Relaxed structures from a DFT study of these cases:
- P on Si's site with added H near the interface of SiO2 on Si(001)
- P on Si's site near the interface of SiO2 on Si(001)

They can include metastable forms and reference structures, such as a clean host or a free molecule. Learned potentials proposed many of the starting structures, and made any amorphous part.

A periodic cell (H7O86PSi165), relaxed in r2SCAN:
259
Lattice="12.1738 0 0 0 12.1738 0 -0.3008 0.1299 29.8115" pbc="T T T"
O 5.997 6.055 0.096
Si 9.383 11.235 0.093
O 3.841 1.369 0.203
Si 2.487 8.937 0.397
Si 2.29 0.909 0.529
O 10.445 10.08 0.468
Si 4.508 5.538 0.632
Si 11.752 7.665 0.62
Si 7.139 10.548 0.618
Si 5.317 1.904 0.693
Si 11.935 3.894 0.723
Si 7.485 6.603 0.666
Si 9.587 3.272 0.883
O 9.894 0.296 0.99
Si 2.349 10.966 1.675
Si 3.544 7.326 1.819
Si 6.141 0.06 1.917
Si 1.144 2.417 1.937
Si 7.228 8.573 1.927
Si 10.932 9.418 1.912
Si 8.439 4.95 2.026
Si 12.128 5.855 1.971
Si 4.847 3.72 2.063
Si 9.686 1.379 2.204
Si 4.201 11.539 3.141
Si 5.351 7.992 3.239
Si 0.54 10.397 3.155
Si 2.945 3.121 3.307
Si 1.79 6.622 3.252
Si 9.066 9.078 3.323
Si 7.832 0.67 3.425
Si 11.611 1.758 3.431
Si 6.669 4.266 3.404
Si 10.275 5.538 3.376
Si 1.15 8.529 4.537
Si 3.57 1.199 4.554
Si 6.019 6.159 4.64
Si 4.779 9.785 4.63
Si 10.909 3.655 4.673
Si 2.39 4.897 4.715
Si 8.467 10.945 4.664
Si -0.026 12.088 4.713
Si 7.231 2.462 4.781
Si 9.678 7.326 4.751
Si 1.802 0.585 6.007
Si 5.356 1.811 6.013
Si 0.544 4.283 6.037
Si 4.226 5.503 6.036
Si 11.546 7.951 6.014
Si 2.954 9.133 5.97
Si 6.625 10.351 6.013
Si 10.285 11.538 6.043
Si 9.103 3.047 6.058
Si 7.829 6.717 6.055
Si 9.693 1.211 7.395
Si 1.159 2.427 7.355
Si 4.799 3.647 7.379
Si 8.476 4.875 7.389
Si -0.049 6.113 7.383
Si 3.592 7.328 7.376
Si 7.238 8.541 7.412
Si 10.901 9.736 7.413
Si 2.378 10.945 7.375
Si 6.006 12.178 7.382
Si 7.845 0.625 8.735
Si 11.516 1.839 8.745
Si 2.968 3.039 8.73
Si 6.654 4.23 8.721
Si 10.299 5.503 8.747
Si 1.775 6.697 8.744
Si 4.189 11.547 8.747
Si 5.416 7.915 8.76
Si 9.076 9.123 8.784
Si 0.549 10.377 8.752
Si 3.562 1.211 10.1
Si 7.26 2.443 10.125
Si 10.923 3.679 10.111
Si 2.39 4.858 10.1
Si 6.067 6.053 10.075
Si 1.142 8.529 10.08
Si 4.797 9.737 10.118
Si 8.446 10.981 10.099
Si -0.067 12.204 10.119
Si 9.682 7.281 10.152
Si 5.401 1.816 11.437
Si 4.263 5.412 11.418
Si 2.955 9.097 11.444
Si 1.746 0.61 11.502
Si 9.092 3.105 11.485
Si 0.589 4.252 11.493
Si 7.847 6.661 11.507
Si 11.529 7.911 11.482
Si 6.62 10.374 11.459
Si 10.26 11.617 11.459
Si 3.641 7.234 12.716
Si 9.688 1.291 12.838
Si 4.841 3.612 12.841
Si 0.089 6.103 12.849
Si 7.19 8.527 12.785
Si 10.803 9.748 12.767
Si 2.298 10.895 12.806
Si 5.98 12.194 12.82
Si 1.185 2.442 12.913
Si 8.521 4.89 12.947
Si 7.805 0.749 14.142
P 1.958 6.677 14.076
Si 5.361 7.952 14.141
Si 8.971 9.187 14.136
Si 0.415 10.323 14.129
Si 4.114 11.528 14.131
Si 11.487 1.893 14.265
Si 3.058 3.009 14.279
Si 6.612 4.223 14.274
Si 10.427 5.605 14.263
Si 8.297 11.062 15.411
Si 2.492 4.951 15.499
Si 5.974 6.156 15.477
Si 4.677 9.726 15.54
Si 11.978 12.116 15.503
Si 3.56 1.09 15.614
H 0.208 7.358 15.58
Si 9.731 7.487 15.552
Si 7.141 2.379 15.746
Si 10.92 3.743 15.659
Si 0.72 8.727 15.827
Si 7.922 6.597 16.657
Si 1.738 0.111 16.812
Si 6.364 10.892 16.754
Si 10.088 11.548 16.819
Si 8.873 3.556 16.89
Si 0.668 4.438 16.907
Si 2.729 9.332 16.858
Si 5.507 1.03 16.983
Si 4.266 5.61 16.974
O 8.262 5.062 17.123
Si 11.011 8.758 17.191
O 2.319 10.844 17.345
O 0.356 5.878 17.611
H 4.674 4.345 17.656
O 10.312 10.153 17.679
H 9.802 0.471 17.781
O 7.787 7.598 17.94
O 1.141 3.448 18.125
O 1.253 0.837 18.187
O 3.01 8.423 18.206
O 6.845 10.15 18.152
O 9.207 3.112 18.433
O 11.221 7.922 18.579
Si 4.106 7.304 18.664
Si 6.987 8.68 18.822
Si 11.654 6.397 18.869
Si 1.603 2.173 19.011
O 10.334 5.484 18.965
O 5.488 8.095 18.986
Si 4.607 1.352 19.192
O 3.212 2.22 19.234
Si 9.642 4.17 19.591
O 4.314 12.032 19.798
O 3.688 6.697 20.136
O 5.639 2.133 20.17
O 0.39 6.308 20.184
O 7.805 8.835 20.203
O 0.783 2.076 20.406
O 8.375 4.659 20.434
O 10.738 3.455 20.499
H 2.124 11.014 20.585
O 6.048 5.729 20.797
Si 3.454 11.403 21.047
O 10.605 0.899 21.106
O 8.017 1.495 21.07
H 2.389 7.963 21.083
O 8.72 11.163 21.104
Si 11.536 2.238 21.162
Si 4.685 6.363 21.394
Si 6.557 2.033 21.498
Si 7.246 4.933 21.529
Si 8.119 9.719 21.521
Si 9.127 0.457 21.625
Si 0.53 6.928 21.665
O 4.207 10.119 21.681
O 1.7 8.037 21.751
O 6.712 3.521 22.117
O 11.309 7.627 22.065
O 3.338 0.368 22.196
O 5.049 7.718 22.186
O 3.994 5.255 22.341
O 6.724 9.841 22.32
O 9.201 9.049 22.497
O 5.866 1.067 22.611
O 0.795 5.665 22.641
Si 5.236 9.274 22.584
O 11.776 2.67 22.704
O 7.757 5.844 22.769
O 9.049 0.532 23.243
Si 4.344 1.136 23.195
O 3.914 2.687 23.164
O 9.965 4.589 23.194
Si 10.381 8.24 23.219
Si 3.879 4.23 23.589
Si 10.995 3.521 23.84
Si 8.943 5.658 23.856
O 9.711 7.053 24.105
Si 1.081 5.297 24.179
O 11.287 9.149 24.216
O 4.987 9.432 24.186
O 2.455 4.48 24.301
O 11.315 0.245 24.446
Si 9.86 0.933 24.572
O 4.261 0.445 24.666
O 10.094 2.523 24.732
O -0.098 4.326 24.734
O 5.049 4.505 24.682
O 1.153 6.66 25.027
O 1.712 11.989 24.952
O 4.819 7.048 25.115
O 8.384 5.105 25.258
Si 5.445 8.503 25.438
O 7.072 8.487 25.589
Si 0.235 12.158 25.594
Si 3.103 12.27 25.747
Si 11.188 9.377 25.826
O 9.075 0.431 25.871
Si 4.953 5.62 25.854
O 9.596 9.424 26.094
O -0.235 10.752 26.287
Si 1.129 7.372 26.475
O 2.273 8.517 26.496
O 0.331 1.317 26.554
O 11.875 8.135 26.628
Si 8.08 9.256 26.609
O 2.929 1.391 26.715
Si 7.753 5.069 26.737
O 3.327 11 26.717
O 3.679 5.264 26.761
O 6.285 5.743 26.75
O 7.461 10.743 26.802
O 4.833 8.965 26.869
O 7.463 3.547 27.178
Si 3.339 9.474 27.245
Si 8.293 12.083 27.164
Si 1.577 1.923 27.444
O 1.766 3.544 27.605
O 1.389 6.205 27.59
O 7.291 1.026 27.742
O 8.744 5.866 27.747
Si 2.485 5.005 27.807
O 8.177 8.461 28.012
O 9.341 11.71 28.339
Si 7.305 2.504 28.393
Si 8.753 7.143 28.78
O 3.04 9.376 28.836
O 1.297 1.199 28.87
H -0.14 4.261 29.125
O 5.916 2.595 29.238
H 6.046 10.459 29.19
O 8.586 2.786 29.332
O 3.173 5.146 29.27
O 10.285 7.413 29.309
O 0.691 8.444 29.803

A periodic cell (H7O86PSi165, charge +1, net moment 1 μB), relaxed in r2SCAN:
259
Lattice="12.1738 0 0 0 12.1738 0 -0.3008 0.1299 29.8115" pbc="T T T"
O 0.969 8.332 -0.001
O 5.971 6.076 0.098
Si 9.366 11.256 0.1
O 3.814 1.394 0.21
Si 2.464 8.951 0.4
Si 2.264 0.928 0.53
O 10.423 10.094 0.468
Si 4.483 5.557 0.635
Si 11.729 7.683 0.626
Si 7.119 10.573 0.617
Si 5.294 1.926 0.691
Si 11.911 3.916 0.72
Si 7.461 6.621 0.66
Si 9.564 3.288 0.883
O 9.882 0.306 1.012
Si 2.328 10.988 1.673
Si 3.521 7.346 1.821
Si 6.118 0.084 1.917
Si 1.118 2.441 1.938
Si 7.207 8.596 1.921
Si 10.91 9.441 1.914
Si 8.415 4.971 2.025
Si 12.105 5.874 1.975
Si 4.827 3.741 2.064
Si 9.664 1.401 2.211
Si 4.177 11.568 3.139
Si 5.329 8.019 3.233
Si 0.518 10.427 3.154
Si 2.922 3.147 3.304
Si 1.766 6.648 3.252
Si 9.041 9.107 3.32
Si 7.806 0.699 3.427
Si 11.584 1.794 3.44
Si 6.646 4.292 3.404
Si 10.248 5.564 3.375
Si 1.127 8.559 4.531
Si 3.546 1.229 4.554
Si 5.995 6.189 4.633
Si 4.756 9.813 4.623
Si 10.875 3.69 4.683
Si 2.368 4.924 4.711
Si 9.654 7.356 4.745
Si 8.443 10.974 4.663
Si -0.046 12.121 4.713
Si 7.204 2.49 4.783
Si 1.779 0.621 6.01
Si 5.329 1.843 6.016
Si 0.523 4.314 6.032
Si 4.203 5.539 6.028
Si 7.804 6.752 6.046
Si 11.523 7.984 6.005
Si 2.93 9.167 5.962
Si 6.597 10.381 6.007
Si 10.263 11.574 6.038
Si 9.063 3.088 6.07
Si 9.671 1.248 7.39
Si 1.14 2.467 7.36
Si 4.776 3.689 7.374
Si 8.429 4.924 7.401
Si -0.069 6.146 7.371
Si 3.568 7.365 7.367
Si 7.209 8.571 7.403
Si 10.878 9.769 7.404
Si 2.356 10.977 7.37
Si 5.983 12.204 7.376
Si 7.824 0.656 8.722
Si 11.493 1.878 8.743
Si 2.954 3.088 8.73
Si 6.599 4.295 8.746
Si 10.279 5.533 8.729
Si 1.751 6.739 8.733
Si 0.525 10.412 8.744
Si 4.164 11.581 8.744
Si 5.387 7.951 8.757
Si 9.048 9.159 8.765
Si -0.086 0.067 10.108
Si 3.561 1.26 10.084
Si 7.244 2.487 10.092
Si 10.894 3.719 10.11
Si 2.367 4.914 10.099
Si 5.985 6.116 10.128
Si 9.652 7.308 10.115
Si 1.116 8.563 10.074
Si 4.782 9.77 10.113
Si 8.43 11.013 10.088
Si 5.405 1.875 11.412
Si 2.925 9.157 11.435
Si 6.603 10.417 11.448
Si 1.735 0.676 11.465
Si 9.063 3.117 11.467
Si 0.578 4.291 11.479
Si 4.157 5.498 11.516
Si 7.836 6.685 11.48
Si 11.482 7.955 11.453
Si 10.247 11.641 11.45
Si 7.202 8.556 12.738
Si 6.001 0.084 12.799
Si 9.675 1.307 12.823
Si 4.814 3.649 12.835
Si -0.055 6.121 12.812
Si 3.524 7.365 12.847
Si 10.808 9.778 12.768
Si 2.316 10.981 12.756
Si 1.178 2.486 12.89
Si 8.444 4.884 12.912
Si 5.408 7.973 14.12
Si 8.963 9.218 14.127
Si 0.488 10.329 14.069
Si 4.131 11.633 14.076
Si 7.822 0.764 14.161
Si 11.495 1.897 14.218
Si 10.341 5.525 14.216
P 1.718 6.709 14.23
Si 3.05 3.028 14.263
Si 6.566 4.246 14.282
Si 5.123 9.955 15.294
Si 9.618 7.398 15.448
Si -0.06 12.15 15.433
Si 5.922 6.174 15.501
Si 0.925 8.503 15.517
Si 8.415 11.107 15.454
Si 3.605 1.125 15.641
Si 10.888 3.704 15.643
Si 2.454 4.913 15.567
Si 7.135 2.411 15.74
H 3.929 9.005 16.269
Si 7.861 6.584 16.69
Si 10.332 11.441 16.731
Si 6.519 10.998 16.809
Si 1.828 12.232 16.796
Si 8.854 3.557 16.899
Si 0.64 4.302 16.91
Si 11.148 8.409 16.883
Si 5.55 1.076 17.012
Si 4.211 5.649 17.005
Si 2.576 9.158 16.989
O 8.25 5.064 17.152
O 10.763 9.941 17.244
O 2.388 10.742 17.229
O 0.429 5.744 17.633
H 4.621 4.377 17.676
H 10.095 0.133 17.915
O 7.73 7.6 17.956
O 1.067 3.251 18.079
O 1.35 0.666 18.229
O 6.853 10.163 18.188
O 9.204 3.089 18.426
O 11.332 7.806 18.383
O 2.812 8.359 18.396
Si 4.026 7.3 18.739
Si 6.925 8.682 18.843
Si 11.711 6.316 18.859
O 5.394 8.151 18.942
Si 1.603 2.046 19.023
O 10.373 5.436 18.967
Si 4.616 1.35 19.221
O 3.207 2.199 19.237
Si 9.659 4.129 19.598
O 4.332 12.02 19.798
O 5.631 2.138 20.204
O 0.416 6.318 20.187
O 3.698 6.65 20.198
O 7.721 8.804 20.237
O 0.776 1.967 20.408
O 8.401 4.638 20.439
O 10.76 3.391 20.477
H 2.144 11.003 20.584
O 6.073 5.714 20.805
O 10.592 0.846 21.121
O 8.011 1.464 21.071
H 2.407 7.982 21.139
O 8.697 11.127 21.101
Si 3.472 11.387 21.054
Si 11.534 2.173 21.17
Si 4.719 6.333 21.441
Si 6.566 2.021 21.524
Si 7.275 4.919 21.54
Si 8.092 9.691 21.546
Si 9.11 0.416 21.637
Si 0.543 6.923 21.683
O 4.219 10.092 21.673
O 1.695 8.048 21.781
O 6.742 3.509 22.134
O 11.313 7.606 22.07
O 3.361 0.352 22.2
O 5.076 7.704 22.202
O 4.039 5.227 22.387
O 6.722 9.838 22.378
O 9.195 9.007 22.482
O 5.876 1.058 22.638
O 0.818 5.648 22.638
Si 5.232 9.262 22.611
O 11.778 2.64 22.697
O 7.778 5.839 22.771
Si 4.352 1.119 23.219
O 3.915 2.667 23.194
O 9.977 4.58 23.189
Si 10.384 8.225 23.223
O 9.029 0.492 23.251
Si 3.892 4.205 23.634
Si 10.997 3.499 23.831
Si 8.958 5.646 23.866
O 9.726 7.04 24.119
Si 1.085 5.282 24.184
O 11.277 9.152 24.211
O 4.947 9.418 24.203
O 2.464 4.476 24.325
O 11.301 0.234 24.449
Si 9.844 0.916 24.575
O 4.258 0.422 24.682
O 10.078 2.509 24.711
O -0.091 4.298 24.724
O 5.055 4.475 24.733
O 1.131 6.65 25.026
O 1.702 11.985 24.954
O 4.817 7.03 25.122
O 8.39 5.097 25.264
Si 5.427 8.491 25.451
O 7.054 8.496 25.587
Si 0.224 12.154 25.596
Si 11.174 9.378 25.824
Si 3.09 12.261 25.758
O 9.058 0.438 25.879
Si 4.955 5.613 25.883
O 9.581 9.431 26.084
O -0.245 10.748 26.29
Si 1.109 7.367 26.473
O 2.254 8.51 26.497
O 0.318 1.316 26.551
O 11.855 8.131 26.622
Si 8.066 9.262 26.605
O 2.915 1.385 26.722
Si 7.756 5.069 26.744
O 3.311 10.991 26.727
O 3.679 5.272 26.791
O 6.293 5.754 26.767
O 7.448 10.748 26.811
O 4.813 8.949 26.882
O 7.457 3.547 27.178
Si 8.273 12.092 27.171
Si 3.319 9.464 27.251
Si 1.562 1.924 27.443
O 1.755 3.545 27.605
O 1.369 6.201 27.59
O 7.264 1.03 27.747
Si 2.468 5.007 27.816
O 8.747 5.864 27.756
O 8.165 8.462 28.005
O 9.324 11.734 28.348
Si 7.282 2.51 28.394
Si 8.74 7.149 28.778
O 3.019 9.375 28.841
O 1.272 1.21 28.873
H -0.161 4.286 29.124
O 5.891 2.612 29.235
H 6.026 10.488 29.189
O 8.559 2.789 29.342
O 3.14 5.155 29.287
O 10.266 7.427 29.318

A periodic cell (H7O86PSi165, charge +2), relaxed in r2SCAN:
259
Lattice="12.1738 0 0 0 12.1738 0 -0.3008 0.1299 29.8115" pbc="T T T"
O 0.974 8.331 0
O 5.98 6.073 0.103
Si 9.363 11.253 0.106
O 3.814 1.392 0.217
Si 2.468 8.955 0.402
Si 2.263 0.929 0.534
O 10.416 10.086 0.472
Si 4.492 5.556 0.637
Si 11.734 7.681 0.624
Si 7.117 10.569 0.622
Si 5.293 1.925 0.695
Si 11.91 3.911 0.726
Si 7.469 6.619 0.666
Si 9.563 3.284 0.886
O 9.884 0.298 1.021
Si 2.324 10.987 1.677
Si 3.523 7.344 1.821
Si 6.116 0.081 1.92
Si 1.115 2.437 1.945
Si 7.207 8.592 1.926
Si 10.909 9.434 1.915
Si 8.417 4.965 2.031
Si 12.104 5.871 1.977
Si 4.825 3.739 2.069
Si 9.662 1.397 2.215
Si 4.176 11.563 3.141
Si 5.329 8.012 3.235
Si 0.515 10.422 3.156
Si 2.919 3.143 3.309
Si 1.767 6.643 3.252
Si 9.041 9.097 3.326
Si 7.804 0.691 3.431
Si 11.581 1.787 3.447
Si 6.646 4.286 3.409
Si 10.249 5.558 3.381
Si 1.123 8.552 4.533
Si 3.544 1.222 4.555
Si 5.993 6.182 4.637
Si 4.753 9.806 4.624
Si 10.873 3.683 4.69
Si 2.363 4.92 4.716
Si 8.441 10.965 4.667
Si 12.123 12.111 4.717
Si 7.202 2.482 4.787
Si 9.65 7.345 4.754
Si 1.777 0.612 6.009
Si 5.327 1.832 6.017
Si 0.518 4.309 6.04
Si 4.2 5.53 6.031
Si 11.52 7.975 6.01
Si 2.928 9.158 5.962
Si 6.595 10.369 6.009
Si 10.259 11.563 6.044
Si 9.06 3.076 6.077
Si 7.799 6.739 6.056
Si 9.666 1.234 7.397
Si 1.138 2.456 7.359
Si 4.773 3.678 7.373
Si 8.42 4.906 7.412
Si 12.094 6.139 7.381
Si 3.564 7.356 7.367
Si 7.204 8.56 7.41
Si 10.873 9.758 7.411
Si 2.353 10.967 7.371
Si 5.979 12.191 7.378
Si 7.816 0.638 8.728
Si 11.493 1.864 8.742
Si 2.954 3.073 8.727
Si 10.265 5.526 8.741
Si 1.748 6.729 8.734
Si 0.523 10.401 8.745
Si 4.161 11.567 8.746
Si 6.59 4.271 8.758
Si 5.381 7.938 8.762
Si 9.042 9.149 8.775
Si -0.085 0.054 10.111
Si 3.558 1.245 10.084
Si 7.228 2.457 10.109
Si 10.889 3.703 10.105
Si 2.368 4.899 10.091
Si 5.978 6.098 10.132
Si 9.63 7.298 10.136
Si 1.114 8.552 10.074
Si 4.775 9.756 10.119
Si 8.423 11.001 10.1
Si 5.389 1.834 11.44
Si 2.918 9.144 11.442
Si 1.739 0.66 11.468
Si 9.059 3.1 11.461
Si 0.579 4.273 11.466
Si 4.154 5.474 11.516
Si 7.805 6.68 11.509
Si 11.476 7.948 11.45
Si 6.595 10.398 11.461
Si 10.247 11.637 11.451
Si 9.672 1.304 12.828
Si 4.818 3.628 12.844
Si -0.046 6.104 12.792
Si 3.529 7.343 12.84
Si 7.153 8.544 12.782
Si 10.796 9.771 12.761
Si 2.328 10.972 12.77
Si 5.988 12.22 12.835
Si 1.176 2.477 12.885
Si 8.444 4.861 12.907
Si 8.952 9.204 14.117
Si 0.474 10.34 14.057
Si 4.131 11.559 14.144
Si 7.825 0.742 14.166
Si 11.498 1.9 14.22
Si 10.352 5.521 14.193
P 1.721 6.701 14.213
Si 5.347 7.978 14.195
Si 3.052 2.984 14.261
Si 6.583 4.217 14.283
Si 9.66 7.394 15.423
Si -0.11 12.151 15.438
Si 2.5 4.903 15.54
Si 5.966 6.151 15.492
Si 1.05 8.541 15.501
Si 8.36 11.065 15.452
Si 10.873 3.716 15.649
Si 4.776 9.793 15.576
Si 3.581 1.092 15.666
Si 7.131 2.38 15.75
Si 7.912 6.581 16.689
Si 10.275 11.423 16.737
Si 11.213 8.429 16.829
Si 2.834 9.311 16.807
Si 6.445 10.935 16.807
Si 1.762 12.243 16.829
Si 8.841 3.538 16.914
Si 0.684 4.223 16.86
Si 5.537 1.048 17.026
Si 4.289 5.574 17.012
O 8.268 5.056 17.17
O 10.777 9.934 17.224
O 2.245 10.746 17.306
H 4.65 4.271 17.646
O 0.577 5.784 17.714
H 1.423 6.269 17.704
H 10.043 0.097 17.935
O 7.835 7.617 17.944
O 1.083 3.304 18.127
O 2.993 8.321 18.129
O 1.278 0.722 18.239
O 6.908 10.168 18.194
O 11.349 7.801 18.343
O 9.196 3.066 18.441
Si 4.142 7.288 18.68
Si 7.022 8.687 18.843
O 10.47 5.346 18.861
Si 11.674 6.368 18.94
O 5.505 8.116 18.927
Si 1.605 2.063 19.06
Si 4.621 1.339 19.231
O 3.21 2.192 19.239
Si 9.671 4.11 19.593
O 4.324 12.01 19.798
O 3.72 6.71 20.15
O 5.638 2.133 20.204
O 0.408 6.375 20.225
O 7.813 8.805 20.236
O 0.793 2.014 20.447
O 8.451 4.742 20.4
O 10.761 3.407 20.502
H 2.123 11.045 20.605
O 6.086 5.74 20.78
O 10.612 0.864 21.134
O 8.028 1.47 21.058
O 8.732 11.139 21.113
Si 3.462 11.4 21.069
Si 11.544 2.193 21.208
H 2.451 7.998 21.208
Si 4.726 6.358 21.413
Si 6.587 2.037 21.517
Si 7.304 4.963 21.511
Si 9.127 0.433 21.648
Si 8.112 9.712 21.555
Si 0.54 6.987 21.739
O 4.186 10.089 21.677
O 1.699 8.1 21.799
O 6.794 3.539 22.08
O 11.303 7.675 22.07
O 3.388 0.376 22.201
O 5.076 7.718 22.191
O 4.023 5.247 22.335
O 6.704 9.866 22.315
O 9.173 9.036 22.543
Si 5.229 9.278 22.602
O 5.899 1.1 22.651
O 11.784 2.665 22.727
O 0.793 5.697 22.663
O 7.798 5.874 22.75
Si 4.369 1.152 23.224
O 3.927 2.699 23.167
O 9.972 4.585 23.2
O 9.035 0.528 23.258
Si 10.377 8.256 23.259
Si 3.888 4.238 23.603
Si 10.994 3.518 23.864
Si 8.956 5.66 23.87
O 9.745 7.043 24.129
Si 1.081 5.309 24.206
O 11.289 9.167 24.237
O 4.975 9.439 24.195
O 2.458 4.497 24.291
O 11.304 0.248 24.456
Si 9.848 0.931 24.592
O 4.262 0.461 24.686
O 10.083 2.523 24.741
O -0.095 4.329 24.745
O 5.053 4.521 24.693
O 1.144 6.673 25.046
O 1.708 12.005 24.96
O 4.811 7.06 25.121
O 8.366 5.111 25.255
Si 5.437 8.513 25.454
O 7.065 8.503 25.592
Si 0.23 12.173 25.604
Si 3.096 0.113 25.764
O 9.057 0.439 25.885
Si 4.946 5.636 25.868
Si 11.182 9.398 25.852
O 9.587 9.441 26.1
O -0.239 10.771 26.306
Si 1.121 7.391 26.496
O 2.264 8.536 26.505
O 0.32 1.338 26.553
O 11.866 8.151 26.646
Si 8.07 9.271 26.618
O 2.917 1.409 26.728
Si 7.743 5.08 26.743
O 3.322 11.016 26.729
O 3.667 5.275 26.764
O 6.279 5.763 26.76
O 7.447 10.754 26.817
O 4.823 8.977 26.881
O 7.448 3.559 27.181
Si 8.27 12.098 27.179
Si 3.33 9.49 27.257
Si 1.561 1.943 27.451
O 1.749 3.563 27.608
O 1.381 6.223 27.607
O 7.262 1.04 27.747
O 8.739 5.877 27.747
Si 2.474 5.019 27.815
O 8.166 8.471 28.018
Si 7.279 2.518 28.397
O 9.32 11.739 28.356
Si 8.743 7.152 28.781
O 3.026 9.393 28.847
O 1.272 1.222 28.877
H -0.159 4.279 29.13
O 5.89 2.616 29.242
H 6.023 10.482 29.195
O 8.558 2.794 29.342
O 3.163 5.156 29.277
O 10.272 7.423 29.315
